Relaxed structures from a DFT study of Ru(EtCp)2 adsorbed on bare Cu2O(111)

They can include metastable forms and reference structures, such as a clean host or a free molecule. Learned potentials proposed many of the starting structures, and made any amorphous part.

A slab (14 C, 64 Cu, 18 H, 32 O and 1 Ru atoms), relaxed in r2SCAN+rVV10 with the first 48 atoms held:
129
Lattice="11.9648 0 0 -5.9824 10.3618 0 0 0 33" pbc="T T F"
O 3.5 1.739 5
O 9.482 1.739 5
O 0.509 6.92 5
O 6.491 6.92 5
Cu -1.04 2.603 5.627
Cu 4.942 2.603 5.627
Cu -4.031 7.784 5.627
Cu 1.951 7.784 5.627
Cu 3.378 0.077 5.687
Cu 9.361 0.077 5.687
Cu 2.124 2.662 5.716
Cu 8.107 2.662 5.716
Cu 0.387 5.258 5.687
Cu 6.369 5.258 5.687
Cu -0.867 7.843 5.716
Cu 5.116 7.843 5.716
O 0.505 3.472 6.111
O 6.487 3.472 6.111
O -2.486 8.653 6.111
O 3.496 8.653 6.111
Cu -2.011 4.684 6.224
Cu 3.971 4.684 6.224
Cu -5.002 9.865 6.224
Cu 0.98 9.865 6.224
O -0.15 0.395 7.472
O 5.833 0.395 7.472
O -3.141 5.576 7.472
O 2.841 5.576 7.472
Cu 0.05 3.676 7.914
Cu 6.032 3.676 7.914
Cu -2.941 8.857 7.914
Cu 3.041 8.857 7.914
Cu 1.334 1.229 8.211
Cu 4.325 1.218 8.158
Cu 7.316 1.229 8.211
Cu 10.307 1.218 8.158
Cu -1.658 6.41 8.211
Cu 1.334 6.399 8.158
Cu 4.325 6.41 8.211
Cu 7.316 6.399 8.158
Cu 2.772 3.872 8.253
Cu 8.754 3.872 8.253
Cu -0.219 9.053 8.253
Cu 5.763 9.053 8.253
O 2.842 2.11 8.836
O 8.824 2.11 8.836
O -0.149 7.291 8.836
O 5.833 7.291 8.836
O 5.703 3.762 9.742
O -0.28 3.95 9.722
O -3.26 9.087 9.738
O 2.795 8.823 9.756
Cu 7.203 4.726 10.274
Cu -1.666 9.87 10.298
Cu 4.228 9.873 10.305
Cu 5.799 2.029 10.392
Cu -0.287 2.224 10.398
Cu -1.773 4.828 10.39
Cu -3.287 7.377 10.439
Cu -4.758 9.98 10.362
Cu 4.224 4.58 10.499
Cu 1.244 4.688 10.5
Cu 2.791 7.121 10.518
Cu 1.332 9.714 10.458
Cu 8.753 1.877 10.659
Cu 2.633 2.053 10.656
Cu 5.791 7.02 10.659
Cu -0.307 7.343 10.661
O 5.85 0.302 11.05
O 11.665 0.477 10.983
O 8.655 5.641 11.038
O 2.77 5.417 11.283
O 8.747 1.613 12.494
O 2.405 2.008 12.488
Cu 8.302 4.502 12.505
O 5.841 6.657 12.485
O -0.476 7.45 12.497
Cu 5.575 9.677 12.467
Cu 4.786 0.272 12.618
Cu 0.878 3.042 12.666
Cu -0.553 5.62 12.742
Cu 1.254 8.048 12.739
Cu 10.067 2.845 12.838
Cu 2.973 10.179 12.839
Cu 4.096 2.641 12.904
Cu 5.81 4.86 12.924
Cu 4.338 7.649 12.881
Cu -2.037 8.316 12.942
Cu 2.388 0.225 12.973
Cu 7.17 2.439 12.972
Cu 7.138 7.875 12.961
Cu 2.693 5.073 13.126
O -0.563 3.924 13.356
O 2.86 8.494 13.46
O 5.665 3.189 13.608
O -3.566 8.932 13.688
H 1.031 4.456 14.848
H 2.497 6.818 14.816
H 0.591 2.1 15.031
C 2.081 4.567 15.095
C 2.853 5.832 15.09
H 3.036 1.556 15.19
H -0.085 6.639 15.418
H -1.821 6.828 15.684
C 2.879 3.578 15.793
C 4.1 5.564 15.762
H 4.893 6.282 15.906
C 1.055 1.817 15.981
C 2.544 2.134 15.988
H 0.89 0.747 16.122
C 4.11 4.2 16.163
C -0.844 6.864 16.172
H -0.685 7.889 16.511
H 4.929 3.699 16.657
H 0.535 2.36 16.774
H 3.002 1.795 16.922
H -1.016 4.864 16.957
Ru 2.434 5.247 17.128
C -0.781 5.868 17.325
H 1.383 7.879 17.774
C 0.537 5.819 18.035
H -1.56 6.114 18.057
C 1.479 6.889 18.191
C 1.074 4.685 18.729
H 0.598 3.719 18.809
C 2.584 6.416 18.96
H 3.455 6.988 19.237
C 2.336 5.048 19.291
H 2.982 4.408 19.872

A slab (14 C, 64 Cu, 18 H, 32 O and 1 Ru atoms), relaxed in r2SCAN+rVV10 with the first 48 atoms held:
129
Lattice="11.9648 0 0 -5.9824 10.3618 0 0 0 33" pbc="T T F"
O 3.5 1.739 5
O 9.482 1.739 5
O 0.509 6.92 5
O 6.491 6.92 5
Cu -1.04 2.603 5.627
Cu 4.942 2.603 5.627
Cu -4.031 7.784 5.627
Cu 1.951 7.784 5.627
Cu 3.378 0.077 5.687
Cu 9.361 0.077 5.687
Cu 2.124 2.662 5.716
Cu 8.107 2.662 5.716
Cu 0.387 5.258 5.687
Cu 6.369 5.258 5.687
Cu -0.867 7.843 5.716
Cu 5.116 7.843 5.716
O 0.505 3.472 6.111
O 6.487 3.472 6.111
O -2.486 8.653 6.111
O 3.496 8.653 6.111
Cu -2.011 4.684 6.224
Cu 3.971 4.684 6.224
Cu -5.002 9.865 6.224
Cu 0.98 9.865 6.224
O -0.15 0.395 7.472
O 5.833 0.395 7.472
O -3.141 5.576 7.472
O 2.841 5.576 7.472
Cu 0.05 3.676 7.914
Cu 6.032 3.676 7.914
Cu -2.941 8.857 7.914
Cu 3.041 8.857 7.914
Cu 1.334 1.229 8.211
Cu 4.325 1.218 8.158
Cu 7.316 1.229 8.211
Cu 10.307 1.218 8.158
Cu -1.658 6.41 8.211
Cu 1.334 6.399 8.158
Cu 4.325 6.41 8.211
Cu 7.316 6.399 8.158
Cu 2.772 3.872 8.253
Cu 8.754 3.872 8.253
Cu -0.219 9.053 8.253
Cu 5.763 9.053 8.253
O 2.842 2.11 8.836
O 8.824 2.11 8.836
O -0.149 7.291 8.836
O 5.833 7.291 8.836
O -0.214 3.925 9.735
O -3.307 8.834 9.734
O 2.771 9.091 9.743
O 5.784 3.75 9.754
Cu 4.304 4.735 10.285
Cu -4.721 9.89 10.306
Cu 1.186 9.868 10.314
Cu 5.71 2.009 10.396
Cu -0.183 2.201 10.421
Cu 1.294 4.808 10.364
Cu 2.824 7.376 10.436
Cu -1.82 9.69 10.431
Cu 4.28 9.965 10.37
Cu 7.274 4.557 10.523
Cu -1.724 4.691 10.502
Cu -3.265 7.133 10.484
Cu 2.772 1.839 10.656
Cu 8.912 2.083 10.668
Cu 5.757 7.023 10.662
Cu -0.087 7.327 10.665
O 5.617 0.275 11.043
O -0.194 0.46 11.024
O 2.826 5.633 11.014
O 8.723 5.446 11.268
Cu 3.083 4.408 12.433
O 2.692 1.5 12.482
O 9.024 2.032 12.512
O 5.631 6.649 12.484
O -0.001 7.387 12.505
Cu 5.979 9.613 12.465
Cu 6.63 0.193 12.644
Cu -1.388 3.022 12.711
Cu 0.047 5.549 12.731
Cu 7.278 2.567 12.808
Cu 1.382 2.735 12.842
Cu 5.563 4.837 12.846
Cu -1.748 7.926 12.791
Cu 4.332 7.876 12.928
Cu 1.552 8.273 12.941
Cu -3.455 10.071 12.868
Cu 9.033 0.246 12.98
Cu 4.244 2.372 12.958
Cu 7.152 7.577 12.962
Cu -2.749 5.452 13.092
O 0.088 3.853 13.374
O 5.74 3.174 13.543
O -3.329 8.407 13.539
O 3.074 8.937 13.656
H 8.084 3.817 14.642
H -1.263 4.708 14.898
C 8.41 4.793 14.979
C -2.164 5.281 15.092
H -0.883 8.054 15.227
H 10.015 2.281 15.3
H 11.172 0.972 15.554
C 7.569 5.761 15.634
H 6.494 5.697 15.709
C -2.202 6.523 15.838
C 10.398 1.571 16.039
C -3.568 6.809 16.132
H -0.119 6.757 16.123
C -1.013 7.388 16.095
H 9.584 0.896 16.309
H -3.925 7.692 16.64
H -0.142 2.91 16.947
Ru 8.971 4.902 17.065
C -1.002 2.305 17.251
H -1.95 8.927 17.304
C -1.113 8.229 17.36
H -0.204 8.813 17.507
H 7.997 2.212 17.599
H -0.62 1.571 17.971
C 9.982 3.193 17.956
C 8.564 3.007 18.059
H -1.263 7.591 18.234
C -1.659 4.378 18.695
C 8.022 4.07 18.84
H -0.667 4.788 18.813
H 6.98 4.209 19.085
C 9.099 4.922 19.235
H -2.949 5.812 19.839

A slab (14 C, 64 Cu, 18 H, 32 O and 1 Ru atoms), relaxed in r2SCAN+rVV10 with the first 48 atoms held:
129
Lattice="11.9648 0 0 -5.9824 10.3618 0 0 0 33" pbc="T T F"
O 3.5 1.739 5
O 9.482 1.739 5
O 0.509 6.92 5
O 6.491 6.92 5
Cu -1.04 2.603 5.627
Cu 4.942 2.603 5.627
Cu -4.031 7.784 5.627
Cu 1.951 7.784 5.627
Cu 3.378 0.077 5.687
Cu 9.361 0.077 5.687
Cu 2.124 2.662 5.716
Cu 8.107 2.662 5.716
Cu 0.387 5.258 5.687
Cu 6.369 5.258 5.687
Cu -0.867 7.843 5.716
Cu 5.116 7.843 5.716
O 0.505 3.472 6.111
O 6.487 3.472 6.111
O -2.486 8.653 6.111
O 3.496 8.653 6.111
Cu -2.011 4.684 6.224
Cu 3.971 4.684 6.224
Cu -5.002 9.865 6.224
Cu 0.98 9.865 6.224
O -0.15 0.395 7.472
O 5.833 0.395 7.472
O -3.141 5.576 7.472
O 2.841 5.576 7.472
Cu 0.05 3.676 7.914
Cu 6.032 3.676 7.914
Cu -2.941 8.857 7.914
Cu 3.041 8.857 7.914
Cu 1.334 1.229 8.211
Cu 4.325 1.218 8.158
Cu 7.316 1.229 8.211
Cu 10.307 1.218 8.158
Cu -1.658 6.41 8.211
Cu 1.334 6.399 8.158
Cu 4.325 6.41 8.211
Cu 7.316 6.399 8.158
Cu 2.772 3.872 8.253
Cu 8.754 3.872 8.253
Cu -0.219 9.053 8.253
Cu 5.763 9.053 8.253
O 2.842 2.11 8.836
O 8.824 2.11 8.836
O -0.149 7.291 8.836
O 5.833 7.291 8.836
O 5.725 3.895 9.741
O -3.294 8.942 9.738
O 2.726 9.098 9.729
O -0.184 3.639 9.755
Cu 1.254 4.687 10.292
Cu 7.316 4.682 10.299
Cu -1.787 9.905 10.261
Cu 5.699 2.18 10.435
Cu -1.649 4.526 10.44
Cu 4.23 4.783 10.374
Cu -3.184 7.206 10.382
Cu 2.723 7.372 10.411
Cu 1.233 9.989 10.374
Cu -0.196 1.937 10.505
Cu -4.768 9.75 10.527
Cu 4.24 9.856 10.508
Cu 2.799 1.84 10.657
Cu 8.683 2.133 10.664
Cu -0.198 7.021 10.658
Cu 5.642 7.246 10.66
O 5.672 0.436 11.012
O -3.107 5.473 11.032
O 2.709 5.629 11.008
O 11.731 0.252 11.299
Cu 2.534 4.411 12.444
Cu -0.581 9.551 12.406
O 2.865 1.438 12.471
O 8.531 2.19 12.503
O -0.183 6.671 12.484
O 5.455 7.18 12.498
Cu 7.858 5.359 12.638
Cu 8.473 0.351 12.723
Cu 3.912 8.173 12.712
Cu 10.265 2.735 12.837
Cu 7.184 7.726 12.846
Cu 1.136 7.9 12.84
Cu -3.059 9.981 12.824
Cu 1.349 2.381 12.944
Cu 4.174 2.663 12.909
Cu 6.969 3.066 12.923
Cu 0.001 4.882 12.872
Cu 5.451 5.389 12.952
Cu -1.742 7.528 12.964
Cu 11.304 0.244 13.139
O 2.438 9.015 13.359
O -0.111 3.223 13.558
O 5.439 3.717 13.633
O -3.236 8.33 13.56
H 6.493 9.092 14.76
H 3.804 9.796 14.889
H 2.769 1.268 15.05
C 10.636 0.064 15.127
C 6.082 10.046 15.073
H 4.704 7.354 15.386
H 4.933 5.616 15.642
C 0.856 0.703 15.769
H -3.263 10.065 15.833
C 2.345 0.728 15.91
C 10.572 1.309 15.852
H 9.668 1.867 16.047
C 4.694 6.559 16.139
C -0.073 1.697 16.209
H 3.673 6.481 16.519
H 0.187 2.607 16.725
H 6.708 6.881 16.842
Ru 5.425 10.126 17.137
C 2.84 1.389 17.19
H 3.929 1.356 17.239
H 2.541 2.438 17.236
C 5.693 6.85 17.253
H 3.216 8.383 17.889
H 5.681 6.021 17.972
C 5.441 8.124 17.999
H 2.434 0.883 18.067
C 4.169 8.737 18.253
H -4.471 8.735 18.645
C 6.432 8.932 18.647
C 4.376 9.911 19.035
C 5.779 10.036 19.278
H 9.592 0.227 19.378
H 0.275 0.458 19.845

A slab (14 C, 64 Cu, 18 H, 32 O and 1 Ru atoms), relaxed in r2SCAN+rVV10 with the first 48 atoms held:
129
Lattice="11.9648 0 0 -5.9824 10.3618 0 0 0 33" pbc="T T F"
O 3.5 1.739 5
O 9.482 1.739 5
O 0.509 6.92 5
O 6.491 6.92 5
Cu -1.04 2.603 5.627
Cu 4.942 2.603 5.627
Cu -4.031 7.784 5.627
Cu 1.951 7.784 5.627
Cu 3.378 0.077 5.687
Cu 9.361 0.077 5.687
Cu 2.124 2.662 5.716
Cu 8.107 2.662 5.716
Cu 0.387 5.258 5.687
Cu 6.369 5.258 5.687
Cu -0.867 7.843 5.716
Cu 5.116 7.843 5.716
O 0.505 3.472 6.111
O 6.487 3.472 6.111
O -2.486 8.653 6.111
O 3.496 8.653 6.111
Cu -2.011 4.684 6.224
Cu 3.971 4.684 6.224
Cu -5.002 9.865 6.224
Cu 0.98 9.865 6.224
O -0.15 0.395 7.472
O 5.833 0.395 7.472
O -3.141 5.576 7.472
O 2.841 5.576 7.472
Cu 0.05 3.676 7.914
Cu 6.032 3.676 7.914
Cu -2.941 8.857 7.914
Cu 3.041 8.857 7.914
Cu 1.334 1.229 8.211
Cu 4.325 1.218 8.158
Cu 7.316 1.229 8.211
Cu 10.307 1.218 8.158
Cu -1.658 6.41 8.211
Cu 1.334 6.399 8.158
Cu 4.325 6.41 8.211
Cu 7.316 6.399 8.158
Cu 2.772 3.872 8.253
Cu 8.754 3.872 8.253
Cu -0.219 9.053 8.253
Cu 5.763 9.053 8.253
O 2.842 2.11 8.836
O 8.824 2.11 8.836
O -0.149 7.291 8.836
O 5.833 7.291 8.836
O 5.717 3.904 9.74
O -3.28 8.934 9.741
O 2.714 9.126 9.723
O -0.186 3.635 9.757
Cu 1.246 4.689 10.302
Cu 7.31 4.679 10.309
Cu -1.778 9.902 10.265
Cu 5.689 2.192 10.439
Cu 4.221 4.801 10.366
Cu -3.17 7.199 10.386
Cu 2.706 7.401 10.402
Cu 1.219 10.007 10.38
Cu -0.198 1.933 10.517
Cu -1.652 4.52 10.455
Cu -4.754 9.753 10.509
Cu 4.235 9.868 10.501
Cu 2.817 1.838 10.658
Cu 8.68 2.156 10.663
Cu -0.227 7.029 10.656
Cu 5.624 7.255 10.657
O 5.662 0.451 11.025
O -3.114 5.471 11.044
O 2.697 5.656 10.989
O 11.741 0.235 11.291
O 2.894 1.472 12.482
O 8.518 2.253 12.5
Cu 2.575 4.484 12.463
O -0.237 6.727 12.489
O 5.384 7.234 12.487
Cu -0.652 9.633 12.468
Cu 7.798 5.495 12.619
Cu 8.402 0.424 12.734
Cu 3.842 8.246 12.69
Cu 10.259 2.799 12.78
Cu 1.072 7.969 12.836
Cu 1.38 2.44 12.889
Cu 4.182 2.712 12.936
Cu 6.966 3.149 12.92
Cu -0.012 4.938 12.858
Cu 7.079 7.831 12.923
Cu -3.125 10.03 12.892
Cu 5.399 5.445 12.963
Cu -1.805 7.579 12.957
Cu 5.538 10.326 13.134
O 2.37 9.088 13.353
O -0.103 3.256 13.496
O -3.296 8.366 13.586
O 5.437 3.782 13.655
H -0.103 1.609 14.929
H 4.58 6.893 14.874
H 3.807 10.116 14.876
C -0.028 0.547 15.131
C 4.851 9.922 15.088
H 9.34 2.057 15.568
C 5.334 8.696 15.695
C -4.886 10.244 15.737
C 4.538 7.439 15.83
H 2.072 0.32 15.89
H 7.759 2.762 15.924
H 3.485 7.705 15.967
C 6.704 8.905 16.047
C 8.713 2.464 16.366
H -4.606 8.167 16.483
H 9.199 3.368 16.738
H 6.028 6.158 16.748
C 5.013 6.513 16.94
H 4.369 5.636 17.006
H 7.965 0.57 17.077
Ru 5.419 10.316 17.142
C 8.498 1.439 17.475
H 5.008 7.028 17.904
H -0.82 2.716 18.026
C 9.752 0.962 18.143
H 7.842 1.872 18.241
C 10.959 1.706 18.359
H 3.237 9.232 18.734
C 3.965 10.031 18.729
C -0.078 0.878 19.058
C 5.279 9.975 19.285
H 0.92 1.156 19.358
H 5.721 9.132 19.795

A slab (14 C, 64 Cu, 18 H, 32 O and 1 Ru atoms), relaxed in r2SCAN+rVV10 with the first 48 atoms held:
129
Lattice="11.9648 0 0 -5.9824 10.3618 0 0 0 33" pbc="T T F"
O 3.5 1.739 5
O 9.482 1.739 5
O 0.509 6.92 5
O 6.491 6.92 5
Cu -1.04 2.603 5.627
Cu 4.942 2.603 5.627
Cu -4.031 7.784 5.627
Cu 1.951 7.784 5.627
Cu 3.378 0.077 5.687
Cu 9.361 0.077 5.687
Cu 2.124 2.662 5.716
Cu 8.107 2.662 5.716
Cu 0.387 5.258 5.687
Cu 6.369 5.258 5.687
Cu -0.867 7.843 5.716
Cu 5.116 7.843 5.716
O 0.505 3.472 6.111
O 6.487 3.472 6.111
O -2.486 8.653 6.111
O 3.496 8.653 6.111
Cu -2.011 4.684 6.224
Cu 3.971 4.684 6.224
Cu -5.002 9.865 6.224
Cu 0.98 9.865 6.224
O -0.15 0.395 7.472
O 5.833 0.395 7.472
O -3.141 5.576 7.472
O 2.841 5.576 7.472
Cu 0.05 3.676 7.914
Cu 6.032 3.676 7.914
Cu -2.941 8.857 7.914
Cu 3.041 8.857 7.914
Cu 1.334 1.229 8.211
Cu 4.325 1.218 8.158
Cu 7.316 1.229 8.211
Cu 10.307 1.218 8.158
Cu -1.658 6.41 8.211
Cu 1.334 6.399 8.158
Cu 4.325 6.41 8.211
Cu 7.316 6.399 8.158
Cu 2.772 3.872 8.253
Cu 8.754 3.872 8.253
Cu -0.219 9.053 8.253
Cu 5.763 9.053 8.253
O 2.842 2.11 8.836
O 8.824 2.11 8.836
O -0.149 7.291 8.836
O 5.833 7.291 8.836
O 5.727 3.933 9.741
O -3.356 8.964 9.727
O -0.206 3.527 9.761
O 2.824 9.147 9.751
Cu -1.824 9.889 10.248
Cu 1.22 4.618 10.277
Cu 7.335 4.713 10.265
Cu -3.201 7.219 10.346
Cu 1.28 10.001 10.342
Cu 5.699 2.203 10.387
Cu -1.647 4.489 10.436
Cu 4.213 4.807 10.351
Cu 2.756 7.408 10.404
Cu -0.201 1.844 10.626
Cu -0.095 7.022 10.644
Cu -4.812 9.759 10.592
Cu 4.311 9.864 10.643
Cu 2.825 1.871 10.663
Cu 8.621 2.147 10.654
Cu 5.575 7.242 10.651
O 5.665 0.438 10.892
O 2.66 5.639 10.935
O -3.086 5.496 11.023
O 11.764 0.2 11.566
Cu 2.609 4.482 12.431
Cu -0.447 9.67 12.395
O 2.912 1.515 12.49
O 8.417 2.259 12.484
O -0.029 6.718 12.468
O 5.381 7.184 12.495
Cu 10.153 2.93 12.63
Cu 7.777 5.4 12.573
Cu 8.279 0.422 12.724
Cu 7.115 7.806 12.708
Cu -3.054 10.05 12.732
Cu 0.057 4.918 12.796
Cu -1.619 7.577 12.765
Cu 1.357 2.436 12.851
Cu 1.22 7.985 12.879
Cu 3.928 8.255 12.855
Cu 4.174 2.729 13.024
Cu 6.896 3.136 12.993
Cu 5.385 5.419 13.017
O -3.183 8.312 13.223
O -0.168 3.235 13.365
O 2.461 9.135 13.451
Cu 5.85 10.062 13.496
O 5.407 3.789 13.78
H 10.466 1.128 13.917
C 10.64 0.89 14.971
H -3.875 8.444 14.987
H 5.8 7.027 15.23
H 2.929 9.913 15.44
H -2.162 10.003 15.42
H 0.364 2.263 15.501
H 2.694 0.97 15.691
C 9.71 0.179 15.805
C -0.419 1.6 15.835
C -4.523 8.431 15.851
C 6.234 7.669 15.983
C 3.458 0.35 16.169
Ru 5.739 9.797 16.268
H 4.295 0.991 16.452
C -4.279 9.122 17.07
C 10.041 0.469 17.155
C 11.178 1.345 17.182
C 5.728 7.881 17.293
C -3.099 9.988 17.382
H 4.825 7.455 17.704
H -2.32 9.357 17.83
H -0.716 4.007 17.859
H 9.536 0.079 18.027
C 6.617 8.784 17.959
H 2.599 0.347 18.155
H 0.9 2.118 18.211
C -0.169 1.975 18.387
C -0.825 3.322 18.701
H 10.072 3.2 18.892
H 6.496 9.163 18.964
H -0.266 1.305 19.247
H -0.371 3.782 19.579

A slab (64 Cu and 32 O atoms), relaxed in r2SCAN+rVV10 with the first 48 atoms held:
96
Lattice="11.9648 0 0 -5.9824 10.3618 0 0 0 26" pbc="T T F"
O 3.5 1.739 5
O 9.482 1.739 5
O 0.509 6.92 5
O 6.491 6.92 5
Cu -1.04 2.603 5.627
Cu 4.942 2.603 5.627
Cu -4.031 7.784 5.627
Cu 1.951 7.784 5.627
Cu 3.378 0.077 5.687
Cu 9.361 0.077 5.687
Cu 2.124 2.662 5.716
Cu 8.107 2.662 5.716
Cu 0.387 5.258 5.687
Cu 6.369 5.258 5.687
Cu -0.867 7.843 5.716
Cu 5.116 7.843 5.716
O 0.505 3.472 6.111
O 6.487 3.472 6.111
O -2.486 8.653 6.111
O 3.496 8.653 6.111
Cu -2.011 4.684 6.224
Cu 3.971 4.684 6.224
Cu -5.002 9.865 6.224
Cu 0.98 9.865 6.224
O -0.15 0.395 7.472
O 5.833 0.395 7.472
O -3.141 5.576 7.472
O 2.841 5.576 7.472
Cu 0.05 3.676 7.914
Cu 6.032 3.676 7.914
Cu -2.941 8.857 7.914
Cu 3.041 8.857 7.914
Cu 1.334 1.229 8.211
Cu 4.325 1.218 8.158
Cu 7.316 1.229 8.211
Cu 10.307 1.218 8.158
Cu -1.658 6.41 8.211
Cu 1.334 6.399 8.158
Cu 4.325 6.41 8.211
Cu 7.316 6.399 8.158
Cu 2.772 3.872 8.253
Cu 8.754 3.872 8.253
Cu -0.219 9.053 8.253
Cu 5.763 9.053 8.253
O 2.842 2.11 8.836
O 8.824 2.11 8.836
O -0.149 7.291 8.836
O 5.833 7.291 8.836
O -0.271 3.786 9.739
O 5.721 3.786 9.727
O 2.735 8.918 9.737
O -3.221 8.976 9.744
Cu 4.217 4.723 10.271
Cu 7.242 4.719 10.254
Cu -4.72 9.873 10.346
Cu -1.681 9.883 10.275
Cu 4.227 9.873 10.299
Cu -0.234 2.058 10.431
Cu 5.761 2.059 10.403
Cu -1.739 4.699 10.422
Cu 1.22 4.658 10.424
Cu 2.753 7.199 10.449
Cu -3.245 7.256 10.441
Cu 1.263 9.785 10.444
Cu 2.714 1.847 10.671
Cu 8.816 1.855 10.669
Cu 5.748 6.936 10.666
Cu -0.265 7.163 10.665
O 5.785 0.344 11.099
O 11.72 0.319 11.059
O 2.728 5.478 11.127
O 8.707 5.533 11.103
Cu 3.122 4.075 12.348
Cu 5.644 9.208 12.262
Cu 8.359 4.154 12.364
O 5.698 6.252 12.432
O 2.568 1.39 12.489
O 8.877 1.441 12.49
O -0.375 7.055 12.508
Cu -0.956 9.889 12.643
Cu 1.178 2.565 12.793
Cu 10.285 2.592 12.799
Cu -0.324 5.229 12.758
Cu 1.268 7.833 12.808
Cu 3.012 9.99 12.822
Cu 5.704 4.451 12.895
Cu 4.27 7.34 12.875
Cu 4.197 2.068 13.015
Cu 7.259 2.15 12.987
Cu 7.075 7.365 12.953
Cu -1.984 7.756 13.016
Cu -3.446 9.975 12.984
O -0.24 3.53 13.339
O 2.883 8.314 13.46
O 5.716 2.795 13.644
O -3.555 8.316 13.687

The free adsorbate (14 C, 18 H and 1 Ru atoms), relaxed in r2SCAN+rVV10:
33
pbc="F F F"
Ru 0.862 0.437 0.325
C 2.51 -0.71 -0.514
C 1.277 -1.241 -1.012
C 0.814 -2.656 -0.863
C -0.699 -2.826 -0.906
C 0.635 -0.193 -1.748
C 1.463 0.971 -1.698
C 2.627 0.65 -0.936
H 3.23 -1.255 0.078
H 1.267 -3.258 -1.661
H 1.207 -3.053 0.077
H -1.172 -2.221 -0.13
H -0.979 -3.868 -0.752
H -1.108 -2.513 -1.868
H -0.312 -0.27 -2.26
H 1.249 1.922 -2.16
H 3.446 1.316 -0.717
C -0.178 2.065 1.334
C -1.052 0.933 1.256
C -2.407 0.88 0.622
C -2.572 1.817 -0.568
C -0.427 -0.132 1.984
C 0.819 0.338 2.5
C 0.973 1.699 2.097
H -0.355 3.031 0.888
H -2.608 -0.15 0.314
H -3.16 1.123 1.382
H -1.814 1.611 -1.325
H -2.468 2.861 -0.268
H -3.558 1.701 -1.021
H -0.84 -1.119 2.128
H 1.518 -0.231 3.093
H 1.81 2.34 2.329
